Relaxed surfaces of Hg2WO4 (C2/c)

Miller indices refer to the conventional cell with roughly a = 15.9 Å, b = 6.2 Å, c = 5.0 Å, beta = 99.0°. A slab's termination, or an adsorbate's site, needn't be the most stable one. Unless it was free, the lattice is the bulk crystal's, which may come from another functional.

A (31-1) slab (16 Hg, 32 O and 8 W atoms), relaxed in r2SCAN:
56
Lattice="7.7247 0 0 -0.0304 8.9738 0 0 0 27.6522" pbc="T T F"
O 0.552 5.901 7.279
O 4.927 7.857 7.867
O 5.424 5.11 8.31
Hg 6.576 0.487 8.724
O 2.806 5.182 8.75
Hg 2.715 0.563 8.804
W 4.358 6.451 8.805
O 2.507 7.455 8.815
Hg 6.349 3.115 8.865
W 0.96 6.154 8.911
Hg 2.877 3.096 8.988
O 7.606 7.553 9.369
O 0.266 4.599 9.712
O 4.766 6.87 10.46
O 4.798 3.776 10.747
O 1.556 6.076 11.131
O 2.033 3.192 11.442
W 0.884 4.462 11.883
Hg 6.774 7.61 11.919
Hg 2.77 7.653 11.912
O 7.136 3.2 12.091
O 6.74 5.502 12.12
Hg 7.152 1.112 12.362
W 5.266 4.255 12.372
Hg 3.216 1.15 12.484
O 4.101 5.49 12.833
O 4.615 2.65 13.205
O 1.308 4.866 13.534
O 1.525 1.95 14.118
O 5.943 4.166 14.448
O 6.458 1.326 14.82
Hg 7.343 5.666 15.168
W 5.292 2.561 15.281
Hg 3.406 5.704 15.29
O 3.818 1.314 15.532
O 3.422 3.617 15.561
Hg 0.033 8.137 15.74
Hg 3.754 8.179 15.734
W 1.949 2.354 15.769
O 0.801 3.624 16.21
O 1.278 0.74 16.521
O 5.76 3.04 16.905
O 5.762 8.92 17.193
O 2.567 2.217 17.94
O 2.922 8.237 18.283
W 1.874 0.662 18.741
Hg 7.682 3.72 18.664
W 6.2 0.365 18.847
Hg 4.21 3.701 18.787
Hg 0.118 6.253 18.848
O 0.296 8.335 18.837
O 0.027 1.634 18.902
Hg 3.982 6.33 18.928
O 5.134 1.706 19.342
O 5.6 7.933 19.785
O 2.281 0.915 20.373
